Relaxed structures from a DFT study of these cases, among others:
- the reaction AlH2* + F* + H2(g) → AlH3* + HF(g) at a top Al atom (originally bonded to 4 F and 2 O) on amorphous AlOF
- the reaction AlH3* → Al vacancy + AlH3(g) at a top Al atom (originally bonded to 4 F and 2 O) on amorphous AlOF
- the reaction Al* + 3 F* → Al vacancy + AlF3(g) at a top Al atom (originally bonded to 4 F and 2 O) on amorphous AlOF
- the reaction Al* + 3 F* + 3 H2(g) → Al vacancy + AlH3(g) + 3 HF(g) at a top Al atom (originally bonded to 4 F and 2 O) on amorphous AlOF
- the vacancy left by removing a top Al atom (originally bonded to 4 F and 2 O) and 3 F on amorphous AlOF
- gaseous AlH3
- the reaction AlH2* + F* + SiH4(g) → AlH3* + SiH3F(g) at a top Al atom (originally bonded to 4 F and 2 O) on amorphous AlOF
- the reaction Al* + 3 F* + 3 SiH4(g) → Al vacancy + AlH3(g) + 3 SiH3F(g) at a top Al atom (originally bonded to 4 F and 2 O) on amorphous AlOF

They can include metastable forms and reference structures, such as a clean host or a free molecule. Learned potentials proposed many of the starting structures, and made any amorphous part.

A slab (Al36F33H3O36), relaxed in r2SCAN+rVV10 with the first 50 atoms held:
108
Lattice="11.8 0 0 0 11.8 0 0 0 30" pbc="T T F"
F 10.697 7.894 6
F 9.956 0.698 6.312
F 0.081 10.541 6.388
F 7.578 2.884 6.626
F 10.168 3.12 6.922
Al 11.182 9.065 7.038
F 0.736 4.896 7.112
F 4.406 11.67 7.09
F 0.494 1.266 7.216
F 5.581 4.692 7.21
Al 8.903 1.732 7.39
Al 10.992 11.716 7.613
F 3.149 5.864 7.743
O 7.801 0.434 7.751
O 10.007 10.14 7.834
Al 11.315 3.894 7.93
F 7.989 8.231 7.868
F 2.638 10.022 7.952
Al 6.657 3.512 8.078
O 0.449 8.503 8.326
O 5.63 2.116 8.474
Al 1.987 4.706 8.517
Al 3.735 11.307 8.586
O 10.121 1.186 8.706
Al 4.669 5.369 8.722
Al 6.506 0.613 8.793
F 8.25 3.054 8.789
O 0.904 3.211 8.783
F 10.396 4.955 8.819
Al 1.187 1.349 8.881
O 0.516 11.398 8.9
O 2.969 1.115 9.017
O 3.532 3.892 8.958
O 5.281 7.063 9.12
Al 8.951 9.459 9.069
Al 6.886 7.761 9.151
Al 1.305 9.852 9.228
F 1.041 6.029 9.378
O 5.343 11.234 9.398
Al 4.187 2.355 9.492
O 6.14 4.533 9.494
Al 11.675 7.544 9.806
O 9.956 8.141 9.762
O 7.263 9.385 9.835
O 7.86 6.577 10.014
F 2.766 10.49 10.148
Al 9.255 0.782 10.188
F 3.42 5.972 10.242
F 9.342 10.8 10.253
O 7.462 0.971 10.381
F 0.865 1.425 10.615
O 0.742 8.92 10.714
Al 5.92 10.211 10.791
Al 7.001 5.255 10.917
Al 4.427 7.181 10.929
Al 9.266 7.039 11.026
O 4.87 8.853 10.991
O 4.94 2.001 11.104
O 10.998 6.464 11.223
Al 6.675 2.112 11.536
O 10.186 1.252 11.624
F 0.194 3.711 11.738
O 7.449 3.653 11.714
F 2.9 3.764 11.698
O 5.584 6.052 11.707
Al 11.775 2.071 11.9
O 4.742 11.041 11.948
F 2.733 1.097 12.234
O 3.168 7.795 12.245
O 8.338 5.846 12.269
O 8.987 8.229 12.284
Al 3.746 9.555 12.308
Al 0.712 9.433 12.391
F 6.939 9.868 12.418
Al 4.545 0.861 12.498
Al 11.335 5.698 12.771
O 2.141 10.378 12.828
O 10.952 10.193 12.873
Al 10.538 0.113 13.016
O 6.336 1.191 13.037
O 0.295 0.946 13.209
Al 2.536 4.358 13.217
F 10.223 4.358 13.163
Al 8.294 4.329 13.302
O 1.23 5.585 13.273
Al 9.238 9.627 13.267
F 0.791 8.031 13.363
Al 5.449 5.9 13.466
O 8.902 11.447 13.526
Al 2.404 6.968 13.625
Al 2.017 0.222 13.685
O 3.717 5.591 13.73
Al 8.368 7.079 13.704
F 4.751 9.26 13.831
H 6.353 4.608 13.877
F 10.386 6.731 13.862
O 6.458 7.303 13.906
Al 6.523 9.075 14.033
F 3.827 0.538 14.122
H 8.389 2.926 14.063
F 2.19 2.996 14.132
Al 7.395 0.408 14.223
O 8.283 8.82 14.517
H 8.37 5.622 14.635
F 6.52 10.748 14.734
F 2.638 7.673 15.106
F 1.525 11.662 15.224
F 7.725 1.13 15.656

A slab (Al36F33H3O36), relaxed in r2SCAN+rVV10 with the first 50 atoms held:
108
Lattice="11.8 0 0 0 11.8 0 0 0 30" pbc="T T F"
F 10.697 7.894 6
F 9.956 0.698 6.312
F 0.081 10.541 6.388
F 7.578 2.884 6.626
F 10.168 3.12 6.922
Al 11.182 9.065 7.038
F 0.736 4.896 7.112
F 4.406 11.67 7.09
F 0.494 1.266 7.216
F 5.581 4.692 7.21
Al 8.903 1.732 7.39
Al 10.992 11.716 7.613
F 3.149 5.864 7.743
O 7.801 0.434 7.751
O 10.007 10.14 7.834
Al 11.315 3.894 7.93
F 7.989 8.231 7.868
F 2.638 10.022 7.952
Al 6.657 3.512 8.078
O 0.449 8.503 8.326
O 5.63 2.116 8.474
Al 1.987 4.706 8.517
Al 3.735 11.307 8.586
O 10.121 1.186 8.706
Al 4.669 5.369 8.722
Al 6.506 0.613 8.793
F 8.25 3.054 8.789
O 0.904 3.211 8.783
F 10.396 4.955 8.819
Al 1.187 1.349 8.881
O 0.516 11.398 8.9
O 2.969 1.115 9.017
O 3.532 3.892 8.958
O 5.281 7.063 9.12
Al 8.951 9.459 9.069
Al 6.886 7.761 9.151
Al 1.305 9.852 9.228
F 1.041 6.029 9.378
O 5.343 11.234 9.398
Al 4.187 2.355 9.492
O 6.14 4.533 9.494
Al 11.675 7.544 9.806
O 9.956 8.141 9.762
O 7.263 9.385 9.835
O 7.86 6.577 10.014
F 2.766 10.49 10.148
Al 9.255 0.782 10.188
F 3.42 5.972 10.242
F 9.342 10.8 10.253
O 7.462 0.971 10.381
F 0.879 1.498 10.644
O 0.764 8.887 10.717
Al 5.913 10.196 10.786
Al 7.016 5.233 10.913
Al 4.447 7.164 10.917
Al 9.26 7.032 11.005
O 4.858 8.838 10.976
O 4.933 1.98 11.115
O 10.966 6.447 11.175
F 2.828 3.662 11.438
Al 6.67 2.083 11.544
F 11.706 3.764 11.546
O 10.224 1.252 11.622
O 7.426 3.625 11.722
O 5.584 6.019 11.69
Al 0.107 2.133 12.045
O 4.736 11.002 11.958
F 2.733 1.021 12.229
O 8.346 5.786 12.256
O 3.204 7.737 12.265
O 8.934 8.183 12.275
Al 3.754 9.506 12.313
Al 0.701 9.373 12.397
F 6.907 9.81 12.421
Al 4.552 0.821 12.496
Al 11.246 5.565 12.659
O 10.927 10.098 12.845
O 2.15 10.295 12.834
Al 10.526 0.037 12.911
Al 2.388 4.342 12.886
O 6.339 1.141 13.033
O 1.164 5.585 13.09
O 0.302 0.764 13.183
Al 8.262 4.274 13.312
F 10.179 4.257 13.251
Al 9.217 9.565 13.268
F 1.411 2.968 13.38
Al 5.384 5.826 13.436
F 0.836 8.018 13.431
O 8.895 11.379 13.481
O 3.628 5.401 13.578
Al 2.364 6.891 13.581
Al 2.003 0.111 13.663
Al 8.332 7.02 13.681
F 10.376 6.649 13.786
H 6.286 4.557 13.888
O 6.398 7.24 13.892
F 4.726 9.231 13.852
Al 6.497 9.014 14.032
F 3.824 0.566 14.123
H 8.285 2.89 14.102
Al 7.406 0.344 14.204
O 8.255 8.747 14.513
H 8.326 5.583 14.626
F 6.52 10.694 14.728
F 2.694 7.412 15.119
F 1.613 11.649 15.251
F 7.758 1.045 15.643

A slab (Al36F33H3O36), relaxed in r2SCAN+rVV10 with the first 50 atoms held:
108
Lattice="11.8 0 0 0 11.8 0 0 0 30" pbc="T T F"
F 10.697 7.894 6
F 9.956 0.698 6.312
F 0.081 10.541 6.388
F 7.578 2.884 6.626
F 10.168 3.12 6.922
Al 11.182 9.065 7.038
F 0.736 4.896 7.112
F 4.406 11.67 7.09
F 0.494 1.266 7.216
F 5.581 4.692 7.21
Al 8.903 1.732 7.39
Al 10.992 11.716 7.613
F 3.149 5.864 7.743
O 7.801 0.434 7.751
O 10.007 10.14 7.834
Al 11.315 3.894 7.93
F 7.989 8.231 7.868
F 2.638 10.022 7.952
Al 6.657 3.512 8.078
O 0.449 8.503 8.326
O 5.63 2.116 8.474
Al 1.987 4.706 8.517
Al 3.735 11.307 8.586
O 10.121 1.186 8.706
Al 4.669 5.369 8.722
Al 6.506 0.613 8.793
F 8.25 3.054 8.789
O 0.904 3.211 8.783
F 10.396 4.955 8.819
Al 1.187 1.349 8.881
O 0.516 11.398 8.9
O 2.969 1.115 9.017
O 3.532 3.892 8.958
O 5.281 7.063 9.12
Al 8.951 9.459 9.069
Al 6.886 7.761 9.151
Al 1.305 9.852 9.228
F 1.041 6.029 9.378
O 5.343 11.234 9.398
Al 4.187 2.355 9.492
O 6.14 4.533 9.494
Al 11.675 7.544 9.806
O 9.956 8.141 9.762
O 7.263 9.385 9.835
O 7.86 6.577 10.014
F 2.766 10.49 10.148
Al 9.255 0.782 10.188
F 3.42 5.972 10.242
F 9.342 10.8 10.253
O 7.462 0.971 10.381
F 0.732 1.536 10.553
O 0.707 8.93 10.727
Al 5.909 10.2 10.784
Al 6.992 5.253 10.903
Al 4.426 7.205 10.889
O 4.795 8.882 10.899
Al 9.274 7.032 11.031
O 4.885 2.057 11.119
O 11.001 6.419 11.158
Al 6.639 2.092 11.519
O 10.185 1.298 11.631
O 5.583 6.071 11.668
O 7.29 3.669 11.782
O 4.759 11.03 11.939
Al -0.001 2.175 11.967
F 1.639 3.308 12.012
F 2.786 1.05 12.176
O 3.197 7.755 12.215
F 11.081 3.822 12.28
O 8.306 5.814 12.281
Al 3.705 9.563 12.258
O 9.111 8.144 12.38
Al 0.623 9.483 12.416
F 6.849 9.697 12.362
Al 4.541 0.836 12.518
Al 11.406 5.579 12.619
O 2.125 10.335 12.786
O 6.303 1.207 13.015
O 10.925 10.264 13
O 0.42 0.93 13.097
Al 10.466 0.289 13.23
O 1.23 5.517 13.232
Al 2.413 4.212 13.336
F 0.771 7.982 13.291
Al 9.223 9.652 13.269
O 8.717 11.359 13.318
Al 7.957 4.411 13.382
Al 5.353 5.93 13.404
O 3.671 5.431 13.529
Al 2.367 6.916 13.52
Al 1.987 0.181 13.642
Al 8.227 7.118 13.702
F 4.656 9.271 13.813
H 6.276 4.647 13.918
F 10.414 6.129 13.854
O 6.329 7.321 13.873
Al 6.426 9.103 14.023
F 3.804 0.478 14.109
H 8.815 3.3 14.061
Al 7.385 0.381 14.172
F 2.573 2.935 14.37
F 10.116 1.264 14.547
O 8.181 8.823 14.483
H 8.201 5.773 14.688
F 6.434 10.76 14.694
F 2.686 7.456 15.049
F 1.527 11.543 15.173
F 7.5 1.25 15.552

A slab (Al36F33H3O36), relaxed in r2SCAN+rVV10 with the first 50 atoms held:
108
Lattice="11.8 0 0 0 11.8 0 0 0 30" pbc="T T F"
F 10.697 7.894 6
F 9.956 0.698 6.312
F 0.081 10.541 6.388
F 7.578 2.884 6.626
F 10.168 3.12 6.922
Al 11.182 9.065 7.038
F 0.736 4.896 7.112
F 4.406 11.67 7.09
F 0.494 1.266 7.216
F 5.581 4.692 7.21
Al 8.903 1.732 7.39
Al 10.992 11.716 7.613
F 3.149 5.864 7.743
O 7.801 0.434 7.751
O 10.007 10.14 7.834
Al 11.315 3.894 7.93
F 7.989 8.231 7.868
F 2.638 10.022 7.952
Al 6.657 3.512 8.078
O 0.449 8.503 8.326
O 5.63 2.116 8.474
Al 1.987 4.706 8.517
Al 3.735 11.307 8.586
O 10.121 1.186 8.706
Al 4.669 5.369 8.722
Al 6.506 0.613 8.793
F 8.25 3.054 8.789
O 0.904 3.211 8.783
F 10.396 4.955 8.819
Al 1.187 1.349 8.881
O 0.516 11.398 8.9
O 2.969 1.115 9.017
O 3.532 3.892 8.958
O 5.281 7.063 9.12
Al 8.951 9.459 9.069
Al 6.886 7.761 9.151
Al 1.305 9.852 9.228
F 1.041 6.029 9.378
O 5.343 11.234 9.398
Al 4.187 2.355 9.492
O 6.14 4.533 9.494
Al 11.675 7.544 9.806
O 9.956 8.141 9.762
O 7.263 9.385 9.835
O 7.86 6.577 10.014
F 2.766 10.49 10.148
Al 9.255 0.782 10.188
F 3.42 5.972 10.242
F 9.342 10.8 10.253
O 7.462 0.971 10.381
F 0.842 1.512 10.636
O 0.766 8.896 10.713
Al 5.95 10.23 10.787
Al 7.01 5.259 10.915
Al 4.449 7.196 10.901
Al 9.265 7.062 11.039
O 4.897 8.867 10.986
O 4.946 2.048 11.128
O 10.991 6.439 11.206
Al 6.72 2.117 11.539
O 10.063 1.225 11.617
F 2.617 3.622 11.598
O 7.432 3.682 11.742
O 5.583 6.061 11.691
O 4.727 11.061 11.937
F 2.74 1.194 12.118
F 0.233 3.613 12.051
Al 1.192 2.195 12.201
O 3.194 7.801 12.231
O 8.32 5.891 12.281
O 9.049 8.277 12.301
Al 3.78 9.549 12.286
Al 0.697 9.441 12.365
F 6.949 9.923 12.397
Al 4.589 0.871 12.494
Al 11.306 5.611 12.728
O 2.175 10.325 12.829
Al 10.62 0.255 12.89
O 11.009 10.268 12.851
O 6.346 1.194 13.048
Al 2.505 4.491 13.084
O 0.509 0.875 13.241
F 10.139 4.363 13.181
O 1.227 5.67 13.226
Al 8.284 4.362 13.318
Al 9.31 9.703 13.286
F 0.837 8.105 13.428
Al 5.477 5.952 13.451
O 3.723 5.581 13.648
Al 2.388 7.046 13.614
O 8.998 11.492 13.604
Al 8.397 7.134 13.704
F 2.013 2.992 13.811
F 10.445 6.712 13.831
F 4.766 9.31 13.822
H 6.337 4.666 13.917
O 6.459 7.367 13.879
Al 1.963 11.75 13.876
Al 6.558 9.133 14.017
F 3.684 0.56 14.078
Al 7.481 0.448 14.228
H 8.259 3.015 14.167
O 8.309 8.868 14.506
H 8.373 5.713 14.655
F 6.548 10.796 14.717
F 2.737 7.633 15.121
F 1.556 11.351 15.415
F 7.673 1.171 15.687

A slab (Al36F33H3O36), relaxed in r2SCAN+rVV10 with the first 50 atoms held:
108
Lattice="11.8 0 0 0 11.8 0 0 0 30" pbc="T T F"
F 10.697 7.894 6
F 9.956 0.698 6.312
F 0.081 10.541 6.388
F 7.578 2.884 6.626
F 10.168 3.12 6.922
Al 11.182 9.065 7.038
F 0.736 4.896 7.112
F 4.406 11.67 7.09
F 0.494 1.266 7.216
F 5.581 4.692 7.21
Al 8.903 1.732 7.39
Al 10.992 11.716 7.613
F 3.149 5.864 7.743
O 7.801 0.434 7.751
O 10.007 10.14 7.834
Al 11.315 3.894 7.93
F 7.989 8.231 7.868
F 2.638 10.022 7.952
Al 6.657 3.512 8.078
O 0.449 8.503 8.326
O 5.63 2.116 8.474
Al 1.987 4.706 8.517
Al 3.735 11.307 8.586
O 10.121 1.186 8.706
Al 4.669 5.369 8.722
Al 6.506 0.613 8.793
F 8.25 3.054 8.789
O 0.904 3.211 8.783
F 10.396 4.955 8.819
Al 1.187 1.349 8.881
O 0.516 11.398 8.9
O 2.969 1.115 9.017
O 3.532 3.892 8.958
O 5.281 7.063 9.12
Al 8.951 9.459 9.069
Al 6.886 7.761 9.151
Al 1.305 9.852 9.228
F 1.041 6.029 9.378
O 5.343 11.234 9.398
Al 4.187 2.355 9.492
O 6.14 4.533 9.494
Al 11.675 7.544 9.806
O 9.956 8.141 9.762
O 7.263 9.385 9.835
O 7.86 6.577 10.014
F 2.766 10.49 10.148
Al 9.255 0.782 10.188
F 3.42 5.972 10.242
F 9.342 10.8 10.253
O 7.462 0.971 10.381
F 0.751 1.471 10.627
O 0.777 8.859 10.751
Al 5.988 10.311 10.786
Al 4.542 7.212 10.854
Al 7.08 5.21 10.992
O 4.895 1.984 11.073
O 11.009 6.395 11.15
Al 9.258 7.029 11.08
O 5.082 8.87 11.135
Al 6.665 2.158 11.469
F 2.325 3.327 11.501
O 10.04 1.095 11.666
O 7.371 3.644 11.664
O 5.551 6.005 11.727
F 11.59 3.491 11.994
O 4.756 11.131 12.027
O 3.255 7.835 12.113
F 2.617 1.05 12.241
Al 1.023 2.161 12.198
F 7.225 10.508 12.157
Al 11.556 5.24 12.327
O 8.276 5.99 12.29
O 9.228 8.226 12.438
Al 0.773 9.333 12.434
Al 3.904 9.58 12.373
Al 4.517 1.021 12.578
O 1.496 5.382 12.639
Al 10.637 0.124 12.917
O 2.224 10.231 12.882
O 6.355 1.235 13.018
Al 2.816 4.132 13.049
O 11.101 10.131 13.026
Al 2.408 6.759 13.108
O 0.447 0.807 13.246
F 4.115 2.984 13.314
Al 5.449 5.906 13.463
F 1.045 7.876 13.491
Al 9.397 9.592 13.481
Al 7.338 11.692 13.468
Al 8.153 7.19 13.576
O 3.676 5.618 13.731
O 9.063 11.376 13.702
F 1.627 3.025 13.763
F 10.82 5.454 13.795
Al 1.983 11.745 13.822
F 4.731 9.252 13.95
O 6.351 7.297 13.989
H 6.272 4.644 14.133
F 3.687 0.498 14.163
H 8.546 3.237 14.517
O 8.193 8.826 14.543
F 6.532 10.791 14.697
Al 6.374 8.904 14.835
F 8.485 6.041 14.938
Al 7.724 4.438 15.125
F 1.509 11.298 15.344
F 5.892 8.75 16.4
H 7.082 4.438 16.564
